Relaxed structures from a DFT study of interstitial H at the Σ9 (221)[1-10] symmetric tilt grain boundary in fluorite CoSi2

They can include metastable forms and reference structures, such as a clean host or a free molecule. Learned potentials proposed many of the starting structures, and made any amorphous part.

A bicrystal and its third vector (Co84HSi168), relaxed in r2SCAN:
253
Lattice="11.276 0 0.0029 0 11.276 0.0032 0.0065 0.0072 25.0033" pbc="T T T"
Si 0.947 6.168 0.237
Si 4.705 6.168 0.237
Si 8.464 6.169 0.241
Co 2.826 4.994 0.592
Co 6.585 4.994 0.592
Co 10.343 4.994 0.592
Si 0.946 3.659 0.812
Si 4.705 3.659 0.812
Si 8.464 3.66 0.813
Si 2.826 9.246 1.074
Si 6.585 9.247 1.076
Si 10.343 9.247 1.076
Co 0.946 8.099 1.357
Co 4.705 8.099 1.357
Co 8.464 8.1 1.359
Si 2.826 6.863 1.878
Si 6.584 6.863 1.878
Si 10.343 6.863 1.878
Si 0.946 1.269 1.996
Si 4.706 1.269 1.996
Si 8.464 1.267 1.997
Co 2.826 0.005 2.103
Co 6.584 0.004 2.109
Co 10.344 0.004 2.109
Si 2.826 4.387 2.744
Si 6.585 4.387 2.744
Si 10.343 4.387 2.744
Si 0.947 9.985 2.72
Si 4.705 9.985 2.72
Si 8.464 9.986 2.723
Co 0.946 3.141 3.108
Co 4.706 3.141 3.108
Co 8.464 3.14 3.11
Si 2.826 1.876 3.574
Si 6.584 1.875 3.58
Si 10.343 1.875 3.58
Si 0.947 7.498 3.615
Si 4.705 7.498 3.615
Si 8.464 7.5 3.618
Co 2.826 6.265 4.075
Co 6.585 6.266 4.075
Co 10.343 6.266 4.075
Si 2.826 10.661 4.412
Si 6.584 10.661 4.416
Si 10.343 10.661 4.416
Si 0.946 5.003 4.509
Si 4.706 5.003 4.509
Si 8.464 5.003 4.509
Co 0.947 9.41 4.885
Co 4.705 9.41 4.885
Co 8.464 9.413 4.889
Si 0.945 2.525 5.355
Si 4.707 2.525 5.355
Si 8.464 2.524 5.358
Si 2.826 8.148 5.393
Si 6.585 8.149 5.392
Si 10.343 8.149 5.392
Co 2.826 1.261 5.761
Co 6.584 1.26 5.769
Co 10.344 1.26 5.769
Si 0.947 0.004 6.221
Si 4.705 0.004 6.221
Si 8.464 0.004 6.231
Si 2.826 5.627 6.269
Si 6.587 5.631 6.268
Si 10.342 5.631 6.268
Co 0.942 4.374 6.733
Co 4.71 4.374 6.733
Co 8.464 4.374 6.734
Si 2.826 3.114 7.134
Si 0.948 8.758 7.099
Si 4.705 8.758 7.099
Si 8.464 8.763 7.103
Si 6.588 3.107 7.151
Si 10.34 3.107 7.151
Co 2.826 7.494 7.61
Co 6.585 7.498 7.608
Co 10.343 7.498 7.607
Si 2.826 0.635 7.98
Si 6.588 0.632 7.991
Si 10.341 0.632 7.991
Si 0.945 6.248 8.084
Si 4.707 6.248 8.084
Si 8.464 6.248 8.083
Co 0.949 10.646 8.411
Co 4.704 10.646 8.411
Co 8.464 10.648 8.426
Si 0.936 3.76 8.923
Si 4.715 3.76 8.923
Si 8.464 3.759 8.924
Si 2.826 9.411 8.867
Si 6.582 9.413 8.871
Si 10.347 9.413 8.87
Co 2.826 2.503 9.376
Co 6.598 2.483 9.408
Co 10.33 2.483 9.408
Si 0.95 1.252 9.729
Si 4.702 1.252 9.729
Si 8.464 1.226 9.804
Si 2.826 6.926 9.777
Si 6.585 6.922 9.772
Si 10.343 6.922 9.772
Co 0.943 5.629 10.398
Co 4.708 5.629 10.398
Co 8.463 5.63 10.395
Si 2.825 4.372 10.498
Si 6.588 4.36 10.513
Si 10.339 4.36 10.513
Si 8.465 10.033 10.6
Si 0.962 10.055 10.602
Si 4.692 10.055 10.602
Co 2.828 8.818 11.135
Co 6.582 8.815 11.123
Co 10.349 8.814 11.123
Si 0.951 7.669 11.416
Si 4.704 7.67 11.416
Si 8.465 7.667 11.415
Si 2.828 2.017 11.686
Si 6.606 1.952 11.697
Si 10.325 1.952 11.697
Co 0.97 0.672 11.881
Co 4.683 0.672 11.88
Co 8.464 0.551 12
Si 6.477 10.719 12.244
Si 10.449 10.719 12.242
Si 2.825 10.756 12.253
Si 2.84 5.122 12.733
Si 6.598 5.124 12.738
Si 10.358 5.123 12.738
Co 0.959 6.3 13.096
Co 4.72 6.301 13.096
Co 8.477 6.298 13.097
H 8.451 10.713 13.129
Si 2.837 7.629 13.315
Si 6.601 7.633 13.314
Si 10.35 7.632 13.314
Si 0.963 2.05 13.561
Si 4.712 2.05 13.56
Si 8.476 2.044 13.597
Co 6.597 3.185 13.846
Co 10.354 3.185 13.847
Co 2.837 3.199 13.865
Si 0.955 4.428 14.378
Si 4.721 4.428 14.378
Si 8.476 4.429 14.378
Si 2.84 10.012 14.489
Si 6.588 10.021 14.52
Si 10.368 10.022 14.518
Co 0.964 0.012 14.578
Co 4.717 0.012 14.576
Co 8.478 0.015 14.676
Si 2.839 1.305 15.214
Si 6.59 1.31 15.23
Si 10.363 1.31 15.23
Si 0.96 6.9 15.249
Si 4.718 6.9 15.249
Si 8.477 6.898 15.252
Co 2.839 8.148 15.615
Co 6.598 8.145 15.616
Co 10.356 8.145 15.615
Si 2.839 3.79 16.119
Si 6.596 3.786 16.114
Si 10.357 3.786 16.115
Si 0.961 9.414 16.078
Si 4.717 9.414 16.078
Si 8.478 9.407 16.105
Co 0.958 5.02 16.577
Co 4.719 5.02 16.577
Co 8.477 5.014 16.577
Si 0.961 0.625 16.914
Si 4.717 0.625 16.913
Si 8.477 0.634 16.956
Si 2.839 6.283 17.009
Si 6.599 6.281 17.012
Si 10.355 6.281 17.012
Co 2.839 1.871 17.382
Co 6.589 1.879 17.396
Co 10.365 1.879 17.396
Si 0.964 3.139 17.898
Si 4.714 3.139 17.898
Si 8.477 3.136 17.899
Si 2.839 8.761 17.861
Si 6.597 8.763 17.865
Si 10.356 8.763 17.865
Co 0.961 10.03 18.265
Co 4.717 10.03 18.265
Co 8.477 10.026 18.288
Si 2.839 0.01 18.731
Si 6.596 0.009 18.733
Si 10.358 0.009 18.733
Si 0.959 5.655 18.771
Si 4.718 5.655 18.771
Si 8.477 5.653 18.771
Co 2.839 6.91 19.232
Co 6.598 6.909 19.235
Co 10.356 6.909 19.235
Si 2.839 2.524 19.603
Si 6.595 2.527 19.611
Si 10.358 2.527 19.611
Si 0.96 8.176 19.643
Si 4.718 8.176 19.643
Si 8.477 8.172 19.652
Co 0.962 3.788 20.114
Co 4.716 3.788 20.114
Co 8.477 3.786 20.114
Si 0.96 10.656 20.492
Si 4.718 10.656 20.492
Si 8.477 10.656 20.505
Si 2.839 5.039 20.587
Si 6.597 5.036 20.586
Si 10.357 5.036 20.586
Co 2.839 0.644 20.926
Co 6.596 0.643 20.929
Co 10.357 0.643 20.929
Si 0.961 1.877 21.386
Si 4.717 1.877 21.386
Si 8.477 1.875 21.386
Si 2.839 7.527 21.421
Si 6.598 7.526 21.424
Si 10.356 7.526 21.423
Co 0.959 8.793 21.89
Co 4.718 8.793 21.89
Co 8.477 8.791 21.898
Si 0.96 4.362 22.279
Si 4.717 4.362 22.28
Si 8.477 4.362 22.28
Si 2.839 10.039 22.255
Si 6.597 10.039 22.26
Si 10.357 10.039 22.26
Co 2.839 5.658 22.896
Co 6.596 5.656 22.894
Co 10.357 5.656 22.893
Si 0.96 6.921 23.004
Si 4.718 6.921 23.004
Si 8.477 6.917 23.007
Si 2.839 1.239 23.123
Si 6.597 1.24 23.125
Si 10.356 1.24 23.125
Co 0.96 2.476 23.644
Co 4.718 2.476 23.644
Co 8.477 2.477 23.645
Si 2.839 3.623 23.926
Si 6.597 3.623 23.926
Si 10.356 3.623 23.926
Si 0.959 9.312 24.187
Si 4.719 9.312 24.188
Si 8.477 9.311 24.192
Co 2.839 10.644 24.407
Co 6.597 10.647 24.411
Co 10.356 10.647 24.411
Si 0.961 0.545 24.763
Si 4.716 0.545 24.763
Si 8.477 0.546 24.764
